Relaxed point defects in Hf4SiN3 (P63/mmc)

Each is one defect in a periodic cell, named by the atoms that it adds and removes. Nearby atoms may have rearranged, and its site needn't be the most stable one. Unless it was free, the lattice is the bulk crystal's, which may come from another functional.

One interstitial H atom (HHf32N24Si8), relaxed in r2SCAN with the lattice free:
65
Lattice="3.2028 5.5475 0 3.2028 -5.5475 0 0 0 -23.7733" pbc="T T T"
Hf 3.204 -3.709 -22.433
Hf 1.603 -0.935 -22.433
Hf 4.806 -0.935 -22.448
Hf 3.205 1.839 -22.433
N 3.26 -1.828 -21.174
N 1.603 0.914 -21.193
N 4.806 0.851 -21.174
N 3.15 3.72 -21.174
Hf 4.806 2.763 -20.04
Hf 0.017 -0.002 -19.818
Hf 3.19 -0.002 -19.818
Hf 1.603 2.746 -19.818
Si 2.947 -3.56 -17.851
Si 1.603 -1.233 -17.851
Si 3.463 1.988 -17.851
Si 4.806 -0.935 -17.829
H 1.603 0.914 -16.741
Hf 0.027 0.004 -15.834
Hf 3.179 0.004 -15.834
Hf 1.603 2.734 -15.834
Hf 4.806 2.763 -15.63
N 3.268 -1.823 -14.483
N 4.806 0.841 -14.483
N 3.141 3.724 -14.483
N 1.603 0.914 -14.375
Hf 3.188 -3.699 -13.203
Hf 1.603 -0.954 -13.203
Hf 4.806 -0.935 -13.206
Hf 3.221 1.848 -13.203
N 3.203 -0.009 -11.863
N 1.603 2.761 -11.863
N 4.806 2.763 -11.852
N 3.207 5.538 -11.863
Hf 3.2 -1.862 -10.527
Hf 1.603 0.914 -10.547
Hf 4.806 0.92 -10.527
Hf 3.209 3.685 -10.527
N 3.209 -3.712 -9.274
N 1.603 -0.929 -9.274
N 4.806 -0.935 -9.281
N 3.2 1.836 -9.274
Hf 3.205 -0.011 -7.966
Hf 1.603 2.764 -7.966
Hf 4.806 2.763 -7.961
Hf 3.204 5.537 -7.966
Si 3.205 -1.86 -5.932
Si 1.603 0.914 -5.932
Si 4.806 0.914 -5.932
Si 3.205 3.688 -5.932
Hf 3.206 -0.011 -3.899
Hf 1.603 2.765 -3.899
Hf 4.806 2.763 -3.904
Hf 3.203 5.536 -3.899
N 3.21 -3.712 -2.594
N 1.603 -0.929 -2.594
N 4.806 -0.935 -2.58
N 3.199 1.835 -2.594
Hf 3.2 -1.862 -1.343
Hf 1.603 0.914 -1.312
Hf 4.806 0.92 -1.343
Hf 3.209 3.685 -1.343
N 3.203 -0.01 -0.002
N 1.603 2.762 -0.002
N 4.806 2.763 -0.006
N 3.206 5.538 -0.002

One interstitial C atom (CHf56N42Si14), relaxed in r2SCAN with the lattice free:
113
Lattice="6.417 5.5573 0 1.6043 -8.336 0 0 0 -23.7696" pbc="T T T"
N 3.206 -5.565 -23.764
N 1.611 -2.782 -23.762
N 4.804 -2.781 -23.764
N 8.009 -2.781 -23.762
N 3.213 -0.006 -23.764
N 6.412 -0.016 -23.764
N 4.809 2.76 -23.762
Hf 1.605 -6.491 -22.415
Hf 3.204 -3.716 -22.415
Hf 6.42 -3.712 -22.425
Hf 1.599 -0.939 -22.425
Hf 4.81 -0.934 -22.422
Hf 3.204 1.847 -22.415
Hf 6.411 1.849 -22.425
N 1.596 -4.641 -21.182
N 4.811 -4.634 -21.182
N 3.211 -1.857 -21.18
N 6.409 -1.858 -21.18
N 1.606 0.914 -21.182
N 4.81 0.912 -21.18
N 6.414 3.697 -21.175
Hf 3.206 -5.565 -19.877
Hf 1.604 -2.785 -19.883
Hf 4.81 -2.791 -19.873
Hf 3.202 -0.006 -19.873
Hf 6.418 -0.006 -19.873
Hf 4.81 2.767 -19.883
Hf 6.412 5.551 -19.883
Si 1.599 -6.5 -17.838
Si 3.2 -3.706 -17.838
Si 6.428 -3.728 -17.838
Si 1.582 -0.939 -17.838
Si 4.81 -0.934 -17.838
Si 3.215 1.846 -17.838
Si 6.42 1.864 -17.838
Hf 3.206 -5.565 -15.798
Hf 1.604 -2.785 -15.792
Hf 4.81 -2.791 -15.803
Hf 3.202 -0.006 -15.803
Hf 6.418 -0.006 -15.803
Hf 4.81 2.767 -15.792
Hf 6.412 5.551 -15.792
N 1.596 -4.641 -14.493
N 4.811 -4.634 -14.493
N 3.211 -1.857 -14.495
N 6.409 -1.858 -14.495
N 1.606 0.914 -14.493
N 4.81 0.912 -14.495
N 6.414 3.697 -14.5
Hf 1.605 -6.491 -13.26
Hf 3.205 -3.716 -13.26
Hf 4.81 -0.934 -13.253
Hf 3.204 1.847 -13.26
Hf 6.42 -3.712 -13.25
Hf 1.599 -0.939 -13.25
Hf 6.411 1.849 -13.25
N 3.206 -5.565 -11.911
N 1.611 -2.782 -11.913
N 4.804 -2.781 -11.911
N 8.009 -2.781 -11.913
N 3.213 -0.006 -11.911
N 6.412 -0.016 -11.911
N 4.809 2.76 -11.913
Hf 1.592 -4.628 -10.585
Hf 4.824 -4.636 -10.585
Hf 3.206 -1.867 -10.558
Hf 6.419 -1.857 -10.558
Hf 1.597 0.904 -10.585
Hf 4.805 0.921 -10.558
Hf 6.414 3.697 -10.578
N 1.599 -6.48 -9.339
N 3.217 -3.716 -9.339
N 6.404 -3.711 -9.334
N 1.608 -0.927 -9.334
N 4.81 -0.934 -9.327
N 3.197 1.836 -9.339
N 6.417 1.835 -9.334
Hf 3.206 -5.565 -8.07
Hf 1.591 -2.772 -8.035
Hf 4.843 -2.783 -8
Hf 3.193 -0.039 -8
Hf 6.394 0.019 -8
Hf 4.828 2.772 -8.035
Hf 6.407 5.533 -8.035
C 3.206 -5.565 -5.953
Si 4.864 -4.674 -5.953
Si 1.605 -4.575 -5.953
Si 3.204 -2.023 -5.953
Si 6.556 -1.781 -5.953
Si 1.545 0.889 -5.953
Si 4.67 1.002 -5.953
Si 6.414 3.697 -5.953
Hf 1.591 -2.772 -3.871
Hf 4.843 -2.783 -3.906
Hf 3.193 -0.039 -3.906
Hf 6.394 0.019 -3.906
Hf 4.828 2.772 -3.871
Hf 6.407 5.533 -3.871
Hf 3.206 -5.565 -3.835
N 1.599 -6.48 -2.566
N 3.217 -3.716 -2.566
N 6.404 -3.711 -2.571
N 1.608 -0.927 -2.571
N 4.81 -0.934 -2.579
N 3.197 1.836 -2.566
N 6.417 1.835 -2.571
Hf 1.592 -4.628 -1.321
Hf 4.824 -4.636 -1.321
Hf 3.206 -1.867 -1.348
Hf 6.419 -1.857 -1.348
Hf 1.597 0.904 -1.321
Hf 4.805 0.921 -1.348
Hf 6.414 3.697 -1.328

One interstitial B atom (BHf56N42Si14), relaxed in r2SCAN with the lattice free:
113
Lattice="6.4208 5.5606 0 1.6052 -8.3408 0 0 0 -23.6397" pbc="T T T"
N 3.211 -5.572 -23.622
N 1.603 -2.781 -23.628
N 4.817 -2.783 -23.624
N 0.009 0.001 -23.622
N 3.205 0.002 -23.622
N 6.425 -0.001 -23.628
N 4.817 2.774 -23.628
Hf 1.599 -6.49 -22.276
Hf 3.212 -3.712 -22.299
Hf 6.423 -3.708 -22.299
Hf 1.61 -0.936 -22.276
Hf 4.814 -0.929 -22.299
Hf 3.215 1.857 -22.276
Hf 6.422 1.851 -22.287
N 1.638 -4.665 -21.05
N 4.777 0.911 -21.05
N 6.43 3.745 -21.05
N 4.797 -4.647 -21.033
N 6.441 -1.869 -21.033
N 3.212 -1.834 -21.033
N 1.606 0.924 -21.048
Hf 1.601 -2.802 -19.791
Hf 4.817 -2.783 -19.782
Hf 6.408 0.011 -19.791
Hf 4.836 2.783 -19.791
Hf 3.215 -5.595 -19.643
Hf 0.027 0.016 -19.643
Hf 3.183 0.01 -19.643
Si 1.414 -6.372 -17.727
Si 3.217 -3.661 -17.727
Si 6.377 -3.73 -17.727
Si 1.6 -1.155 -17.727
Si 4.857 -0.959 -17.727
B 1.606 0.924 -17.727
Si 6.422 1.851 -17.727
Si 3.41 1.958 -17.727
Hf 3.215 -5.595 -15.811
Hf 0.027 0.016 -15.811
Hf 3.183 0.01 -15.811
Hf 1.601 -2.802 -15.663
Hf 4.817 -2.783 -15.672
Hf 6.408 0.011 -15.663
Hf 4.836 2.783 -15.663
N 1.638 -4.665 -14.404
N 4.796 -4.647 -14.421
N 6.441 -1.869 -14.421
N 3.212 -1.834 -14.421
N 1.606 0.924 -14.406
N 4.777 0.911 -14.404
N 6.43 3.745 -14.404
Hf 1.599 -6.49 -13.178
Hf 3.212 -3.712 -13.155
Hf 6.423 -3.708 -13.155
Hf 1.61 -0.936 -13.178
Hf 4.814 -0.929 -13.155
Hf 3.215 1.857 -13.178
Hf 6.422 1.851 -13.167
N 3.211 -5.572 -11.832
N 1.603 -2.781 -11.826
N 4.817 -2.783 -11.83
N 0.009 0.001 -11.832
N 3.205 0.002 -11.832
N 6.425 -0.001 -11.826
N 4.817 2.774 -11.826
Hf 1.607 -4.634 -10.496
Hf 4.815 -4.631 -10.496
Hf 3.217 -1.858 -10.496
Hf 6.417 -1.86 -10.496
Hf 1.606 0.924 -10.488
Hf 4.818 0.922 -10.496
Hf 6.42 3.704 -10.496
N 1.605 -6.49 -9.252
N 1.607 -0.93 -9.252
N 3.212 1.852 -9.252
N 3.207 -3.713 -9.247
N 6.427 -3.713 -9.247
N 4.817 -0.924 -9.247
N 6.422 1.851 -9.247
Hf 1.605 -8.339 -7.943
Hf 3.216 -5.565 -7.943
Hf 1.606 -2.78 -7.945
Hf 4.817 -2.783 -7.95
Hf 3.208 -0.007 -7.943
Hf 6.425 -0.004 -7.945
Hf 4.814 2.776 -7.945
Si 1.609 -4.63 -5.907
Si 4.823 -4.632 -5.907
Si 3.212 -1.864 -5.907
Si 6.415 -1.853 -5.907
Si 1.606 0.924 -5.907
Si 4.822 0.918 -5.907
Si 6.415 3.703 -5.907
Hf 1.605 -8.339 -3.872
Hf 3.216 -5.565 -3.872
Hf 1.606 -2.78 -3.869
Hf 4.817 -2.783 -3.864
Hf 3.208 -0.007 -3.872
Hf 6.425 -0.004 -3.869
Hf 4.814 2.776 -3.869
N 1.605 -6.49 -2.562
N 3.207 -3.713 -2.568
N 6.427 -3.713 -2.568
N 1.607 -0.93 -2.562
N 4.817 -0.924 -2.568
N 3.212 1.852 -2.562
N 6.422 1.851 -2.567
Hf 1.607 -4.634 -1.318
Hf 4.815 -4.631 -1.318
Hf 3.217 -1.858 -1.318
Hf 6.417 -1.86 -1.318
Hf 1.606 0.924 -1.326
Hf 4.818 0.922 -1.318
Hf 6.42 3.704 -1.318

One interstitial Co atom (CoHf56N42Si14), relaxed in r2SCAN with the lattice free:
113
Lattice="-6.3999 -5.5429 0 -8.016 2.7901 0 0 0 -23.8291" pbc="T T T"
Hf -9.592 -3.687 -22.515
Hf -6.377 -3.682 -22.544
Hf -11.188 -0.919 -22.532
Hf -7.98 -0.914 -22.522
Hf -4.776 -0.905 -22.526
Hf -1.594 -0.914 -22.507
Hf -6.41 1.873 -22.523
N -7.97 -4.615 -21.293
N -12.823 -1.827 -21.305
N -9.603 -1.835 -21.286
N -6.409 -1.842 -21.298
N -3.157 -1.808 -21.272
N -4.786 0.918 -21.255
N -7.998 0.931 -21.243
Hf -4.771 -2.738 -20.094
Hf -11.248 -2.759 -19.997
Hf -8.035 -2.753 -19.984
Hf -9.574 0.003 -19.966
Hf -14.358 -2.734 -19.896
Hf -6.359 -0.057 -19.909
Hf -3.122 0.031 -19.842
Si -7.71 -4.383 -17.875
Si -9.895 -3.553 -17.875
Co -6.207 -2.703 -17.875
Si -12.232 -1.301 -17.875
Si -4.644 -1.055 -17.875
Si -8.007 -0.986 -17.875
Si -9.357 1.575 -17.875
Si -6.388 1.723 -17.875
Hf -14.358 -2.734 -15.854
Hf -3.122 0.031 -15.908
Hf -11.248 -2.759 -15.754
Hf -8.035 -2.753 -15.767
Hf -6.359 -0.057 -15.842
Hf -9.574 0.003 -15.784
Hf -4.771 -2.738 -15.657
N -7.97 -4.615 -14.457
N -9.603 -1.835 -14.464
N -6.409 -1.842 -14.452
N -3.157 -1.808 -14.478
N -7.998 0.931 -14.508
N -4.786 0.918 -14.495
N -12.823 -1.827 -14.446
Hf -9.592 -3.687 -13.236
Hf -6.377 -3.682 -13.206
Hf -11.188 -0.919 -13.219
Hf -7.98 -0.914 -13.228
Hf -4.776 -0.905 -13.225
Hf -1.594 -0.914 -13.244
Hf -6.41 1.873 -13.228
N -11.196 -2.761 -11.895
N -8.003 -2.757 -11.89
N -4.777 -2.757 -11.881
N -9.59 0.029 -11.898
N -6.394 0.008 -11.895
N -3.176 0.012 -11.893
N -7.996 2.782 -11.895
Hf -7.974 -4.613 -10.558
Hf -4.786 0.938 -10.56
Hf -12.795 -1.825 -10.546
Hf -9.596 -1.83 -10.549
Hf -6.393 -1.836 -10.543
Hf -3.186 -1.84 -10.549
Hf -7.99 0.944 -10.548
N -9.586 -3.687 -9.305
N -6.384 -3.685 -9.303
N -11.189 -0.903 -9.303
N -7.99 -0.906 -9.306
N -4.787 -0.909 -9.304
N -1.583 -0.921 -9.308
N -6.388 1.862 -9.306
Hf -11.199 -2.754 -7.994
Hf -7.986 -2.755 -8.001
Hf -4.777 -2.77 -8.009
Hf -14.4 -2.745 -8.005
Hf -9.59 0.017 -8.001
Hf -6.385 0.017 -7.997
Hf -3.18 0.011 -7.994
Si -7.976 -4.588 -5.961
Si -3.18 -1.855 -5.961
Si -12.809 -1.82 -5.961
Si -9.585 -1.842 -5.961
Si -6.364 -1.843 -5.961
Si -4.776 0.938 -5.961
Si -8.001 0.957 -5.961
Hf -11.199 -2.754 -3.928
Hf -7.986 -2.755 -3.921
Hf -4.777 -2.77 -3.912
Hf -14.4 -2.745 -3.917
Hf -9.59 0.017 -3.92
Hf -6.385 0.017 -3.925
Hf -3.18 0.011 -3.928
N -9.586 -3.687 -2.616
N -6.384 -3.685 -2.619
N -11.189 -0.903 -2.618
N -7.99 -0.906 -2.615
N -4.787 -0.909 -2.618
N -1.583 -0.921 -2.614
N -6.388 1.862 -2.615
Hf -7.974 -4.613 -1.364
Hf -12.795 -1.825 -1.376
Hf -9.596 -1.83 -1.373
Hf -6.393 -1.836 -1.379
Hf -3.186 -1.84 -1.373
Hf -7.99 0.944 -1.374
Hf -4.786 0.938 -1.362
N -11.196 -2.761 -0.026
N -8.003 -2.757 -0.031
N -4.777 -2.757 -0.04
N -9.59 0.029 -0.024
N -6.394 0.008 -0.026
N -3.176 0.012 -0.029
N -7.996 2.782 -0.027

One interstitial Fe atom (FeHf56N42Si14, net moment 1.1 μB), relaxed in r2SCAN with the lattice free:
113
Lattice="-6.3966 -5.5463 0 -8.0114 2.7912 0 0 0 -23.8434" pbc="T T T"
N -11.234 -2.782 -23.824
N -8.034 -2.784 -23.809
N -4.834 -2.794 -23.816
N -9.653 -0.016 -23.824
N -6.435 -0.007 -23.824
N -3.243 -0.017 -23.812
N -0.03 -0.027 -23.824
Hf -9.64 -3.716 -22.479
Hf -6.439 -3.724 -22.469
Hf -11.24 -0.928 -22.477
Hf -8.042 -0.934 -22.485
Hf -4.845 -0.941 -22.478
Hf -1.633 -0.949 -22.478
Hf -6.441 1.842 -22.479
N -8.04 -4.641 -21.23
N -12.842 -1.852 -21.231
N -9.639 -1.861 -21.234
N -6.44 -1.87 -21.232
N -3.24 -1.87 -21.231
N -8.043 0.913 -21.232
N -4.841 0.907 -21.232
Hf -11.245 -2.789 -19.929
Hf -8.038 -2.787 -19.924
Hf -4.834 -2.798 -19.921
Hf -9.649 -0.012 -19.924
Hf -6.442 -0.013 -19.929
Hf -3.234 -0.017 -19.926
Hf -0.038 -0.029 -19.928
Si -9.647 -3.715 -17.888
Si -6.438 -3.727 -17.888
Si -11.244 -0.942 -17.888
Si -8.046 -0.941 -17.888
Si -4.846 -0.925 -17.888
Si -1.637 -0.948 -17.888
Si -6.454 1.829 -17.888
Hf -8.038 -2.787 -15.851
Hf -4.834 -2.798 -15.855
Hf -9.649 -0.012 -15.852
Hf -11.245 -2.789 -15.846
Hf -6.442 -0.013 -15.846
Hf -3.234 -0.017 -15.849
Hf -0.038 -0.029 -15.847
N -8.04 -4.641 -14.545
N -12.842 -1.852 -14.544
N -9.639 -1.861 -14.541
N -6.44 -1.87 -14.544
N -3.24 -1.87 -14.544
N -8.043 0.913 -14.544
N -4.841 0.907 -14.544
Hf -9.64 -3.716 -13.296
Hf -6.439 -3.724 -13.307
Hf -11.24 -0.928 -13.298
Hf -8.042 -0.934 -13.291
Hf -4.845 -0.941 -13.298
Hf -1.633 -0.949 -13.297
Hf -6.441 1.842 -13.297
N -11.234 -2.782 -11.951
N -8.034 -2.784 -11.967
N -4.834 -2.794 -11.959
N -9.653 -0.016 -11.951
N -6.435 -0.007 -11.951
N -3.243 -0.017 -11.964
N -0.03 -0.027 -11.952
Hf -8.034 -4.63 -10.641
Hf -12.828 -1.852 -10.626
Hf -9.646 -1.863 -10.606
Hf -6.438 -1.87 -10.627
Hf -3.218 -1.845 -10.62
Hf -8.054 0.901 -10.625
Hf -4.848 0.909 -10.612
N -9.666 -3.67 -9.356
N -6.394 -3.732 -9.406
N -1.622 -0.977 -9.389
N -11.225 -0.949 -9.374
N -8.056 -0.931 -9.355
N -4.858 -0.935 -9.382
N -6.439 1.85 -9.377
Hf -7.99 -2.798 -8.097
Hf -4.823 -2.781 -8.095
Hf -3.218 0.01 -8.141
Hf -0.069 -0.022 -8.13
Hf -9.688 -0.05 -7.977
Hf -6.445 -0.024 -8.025
Hf -11.271 -2.828 -7.893
Si -8.03 -4.556 -5.966
Fe -5.696 -4.243 -5.966
Si -9.335 -1.994 -5.966
Si -6.408 -1.937 -5.966
Si -2.727 -1.39 -5.966
Si -11.467 -0.927 -5.966
Si -4.707 0.661 -5.966
Si -6.935 1.708 -5.966
Hf -11.271 -2.828 -4.039
Hf -9.688 -0.05 -3.955
Hf -6.445 -0.024 -3.907
Hf -7.99 -2.798 -3.834
Hf -4.823 -2.781 -3.837
Hf -3.218 0.01 -3.791
Hf -0.069 -0.022 -3.802
N -9.666 -3.67 -2.576
N -11.225 -0.949 -2.558
N -8.056 -0.931 -2.577
N -4.858 -0.935 -2.55
N -6.439 1.85 -2.555
N -6.394 -3.732 -2.526
N -1.622 -0.977 -2.543
Hf -8.034 -4.63 -1.291
Hf -12.828 -1.852 -1.306
Hf -9.646 -1.863 -1.326
Hf -6.438 -1.87 -1.305
Hf -3.218 -1.845 -1.312
Hf -8.054 0.901 -1.307
Hf -4.848 0.909 -1.32

One interstitial S atom (Hf56N42SSi14), relaxed in r2SCAN with the lattice free:
113
Lattice="-6.4353 -5.5808 0 -8.0474 2.7943 0 0 0 -23.6093" pbc="T T T"
N -8.075 -2.839 -23.598
Hf -9.681 -3.767 -22.269
Hf -6.462 -3.771 -22.273
Hf -11.286 -0.983 -22.273
Hf -8.068 -0.977 -22.273
Hf -4.86 -0.981 -22.27
Hf -1.638 -0.975 -22.273
Hf -6.465 1.815 -22.274
N -8.072 -4.701 -21.036
N -12.899 -1.906 -21.042
N -9.681 -1.905 -21.034
N -6.462 -1.912 -21.035
N -3.241 -1.909 -21.044
N -8.077 0.886 -21.037
N -4.855 0.883 -21.04
Hf -11.296 -2.839 -19.737
Hf -8.073 -2.835 -19.745
Hf -4.851 -2.838 -19.741
Hf -9.68 -0.046 -19.732
Hf -6.46 -0.047 -19.738
Hf -3.245 -0.049 -19.734
Hf -8.073 2.748 -19.739
Si -9.676 -3.765 -17.708
Si -6.467 -3.762 -17.708
Si -11.297 -0.98 -17.708
Si -8.067 -0.983 -17.708
Si -4.861 -0.994 -17.708
Si -1.631 -0.976 -17.708
Si -6.468 1.806 -17.708
Hf -11.296 -2.839 -15.678
Hf -8.073 -2.835 -15.67
Hf -4.851 -2.838 -15.674
Hf -9.68 -0.046 -15.683
Hf -6.46 -0.047 -15.677
Hf -3.245 -0.049 -15.681
Hf -8.073 2.748 -15.676
N -8.072 -4.701 -14.379
N -12.899 -1.906 -14.373
N -9.681 -1.905 -14.381
N -6.462 -1.912 -14.38
N -3.241 -1.909 -14.371
N -8.077 0.886 -14.378
N -4.855 0.883 -14.375
Hf -9.681 -3.767 -13.146
Hf -6.462 -3.771 -13.142
Hf -11.286 -0.983 -13.142
Hf -8.068 -0.977 -13.142
Hf -4.86 -0.981 -13.145
Hf -1.638 -0.975 -13.142
Hf -6.465 1.815 -13.141
N -11.298 -2.836 -11.8
N -8.075 -2.839 -11.817
N -4.845 -2.844 -11.795
N -3.244 -0.054 -11.799
N -9.681 -0.037 -11.803
N -6.46 -0.049 -11.804
N -8.071 2.749 -11.794
Hf -8.06 -4.682 -10.466
Hf -9.684 -1.91 -10.48
Hf -6.473 -1.908 -10.474
Hf -8.061 0.889 -10.469
Hf -4.853 0.889 -10.484
Hf -12.901 -1.907 -10.443
Hf -3.236 -1.918 -10.445
N -4.843 -0.996 -9.276
N -1.613 -0.98 -9.263
N -9.737 -3.79 -9.249
N -6.435 -3.797 -9.217
N -11.289 -0.952 -9.227
N -8.056 -0.916 -9.243
N -6.474 1.803 -9.197
Hf -8.087 -2.838 -8.075
Hf -4.876 -2.888 -7.91
Hf -11.282 -2.796 -7.92
Hf -9.643 -0.078 -7.919
Hf -6.399 -0.057 -7.899
Hf -3.255 -0.066 -7.924
Hf -8.123 2.726 -7.798
Si -8.226 -4.339 -5.903
Si -9.574 -1.967 -5.903
Si -6.919 -1.888 -5.903
S -12.91 -1.842 -5.903
Si -4.58 -1.222 -5.903
Si -1.939 -1.155 -5.903
Si -7.853 0.73 -5.903
Si -4.756 1.101 -5.903
Hf -8.123 2.726 -4.008
Hf -4.876 -2.888 -3.895
Hf -11.282 -2.796 -3.886
Hf -9.643 -0.078 -3.887
Hf -6.399 -0.057 -3.907
Hf -3.255 -0.066 -3.882
Hf -8.087 -2.838 -3.731
N -9.737 -3.79 -2.557
N -6.435 -3.797 -2.589
N -11.289 -0.952 -2.578
N -8.056 -0.916 -2.563
N -6.474 1.803 -2.609
N -4.843 -0.996 -2.529
N -1.613 -0.98 -2.543
Hf -12.901 -1.907 -1.363
Hf -3.236 -1.918 -1.36
Hf -8.06 -4.682 -1.34
Hf -9.684 -1.91 -1.325
Hf -6.473 -1.908 -1.331
Hf -8.061 0.889 -1.336
Hf -4.853 0.889 -1.322
N -11.298 -2.836 -0.006
N -4.845 -2.844 -0.011
N -3.244 -0.054 -0.006
N -9.681 -0.037 -0.002
N -6.46 -0.049 -0.002
N -8.071 2.749 -0.012

One interstitial F atom (FHf56N42Si14), relaxed in r2SCAN with the lattice free:
113
Lattice="6.4195 5.5595 0 1.6049 -8.3392 0 0 0 -23.7947" pbc="T T T"
N 3.207 -5.563 -23.776
N 1.612 -2.782 -23.774
N 4.817 -2.782 -23.774
N 8.016 -2.775 -23.774
N 3.206 -0.009 -23.774
N 6.413 0 -23.774
N 4.808 2.767 -23.774
Hf 1.604 -6.498 -22.431
Hf 3.199 -3.707 -22.431
Hf 6.413 -3.715 -22.434
Hf 1.599 -0.924 -22.434
Hf 4.812 -0.93 -22.426
Hf 6.423 1.849 -22.434
Hf 3.213 1.856 -22.431
N 1.6 -4.644 -21.19
N 4.806 -4.631 -21.19
N 3.21 -1.854 -21.191
N 6.413 -1.855 -21.191
N 1.609 0.925 -21.19
N 4.812 0.919 -21.191
N 6.417 3.703 -21.191
Hf 3.207 -5.563 -19.895
Hf 1.608 -2.778 -19.889
Hf 4.822 -2.789 -19.883
Hf 8.014 -2.781 -19.889
Hf 3.198 -0.009 -19.883
Hf 6.416 0.007 -19.883
Hf 4.814 2.768 -19.889
Si 1.601 -6.482 -17.851
Si 3.214 -3.713 -17.851
Si 6.437 -3.73 -17.851
Si 1.574 -0.938 -17.851
Si 4.812 -0.93 -17.851
Si 3.201 1.845 -17.851
Si 6.424 1.878 -17.851
Hf 3.207 -5.563 -15.807
Hf 1.608 -2.778 -15.813
Hf 4.822 -2.789 -15.819
Hf 8.014 -2.781 -15.813
Hf 3.198 -0.009 -15.819
Hf 6.416 0.007 -15.819
Hf 4.814 2.768 -15.813
N 1.6 -4.644 -14.513
N 4.806 -4.631 -14.513
N 3.21 -1.854 -14.511
N 6.413 -1.855 -14.511
N 1.609 0.925 -14.513
N 4.812 0.919 -14.511
N 6.417 3.703 -14.512
Hf 1.604 -6.498 -13.272
Hf 3.199 -3.707 -13.272
Hf 6.413 -3.715 -13.268
Hf 1.599 -0.924 -13.268
Hf 4.812 -0.93 -13.276
Hf 6.423 1.849 -13.268
Hf 3.213 1.856 -13.272
N 3.207 -5.563 -11.926
N 1.612 -2.782 -11.928
N 4.817 -2.782 -11.929
N 8.016 -2.775 -11.928
N 3.206 -0.009 -11.929
N 6.413 0 -11.929
N 4.808 2.767 -11.928
Hf 1.601 -4.634 -10.586
Hf 4.815 -4.637 -10.586
Hf 3.209 -1.879 -10.594
Hf 6.434 -1.844 -10.594
Hf 1.6 0.921 -10.586
Hf 4.792 0.932 -10.594
Hf 6.417 3.703 -10.624
N 6.427 -3.733 -9.363
N 1.577 -0.928 -9.363
N 4.812 -0.93 -9.385
N 6.431 1.87 -9.363
N 1.637 -6.483 -9.334
N 3.195 -3.743 -9.334
N 3.184 1.876 -9.334
Hf 4.806 -2.761 -8.08
Hf 3.229 -0.009 -8.08
Hf 6.401 -0.02 -8.08
Hf 3.207 -5.563 -8.022
Hf 7.971 -2.792 -8.013
Hf 1.62 -2.735 -8.013
Hf 4.844 2.737 -8.013
F 3.207 -5.563 -5.954
Si 5.615 -4.125 -5.954
Si 3.332 -1.928 -5.954
Si 6.415 -1.713 -5.954
Si 1.643 -0.028 -5.954
Si 4.688 0.85 -5.954
Si 7.177 1.363 -5.954
Si 6.417 3.703 -5.954
Hf 3.207 -5.563 -3.885
Hf 7.971 -2.792 -3.894
Hf 1.62 -2.735 -3.894
Hf 4.844 2.737 -3.894
Hf 4.806 -2.761 -3.828
Hf 3.229 -0.009 -3.828
Hf 6.401 -0.02 -3.828
N 1.637 -6.483 -2.573
N 3.195 -3.743 -2.573
N 3.184 1.876 -2.573
N 6.427 -3.733 -2.545
N 1.577 -0.928 -2.545
N 4.812 -0.93 -2.523
N 6.431 1.87 -2.545
Hf 1.601 -4.634 -1.321
Hf 4.815 -4.637 -1.321
Hf 3.209 -1.879 -1.314
Hf 6.434 -1.844 -1.314
Hf 1.6 0.921 -1.321
Hf 4.792 0.932 -1.314
Hf 6.417 3.703 -1.284
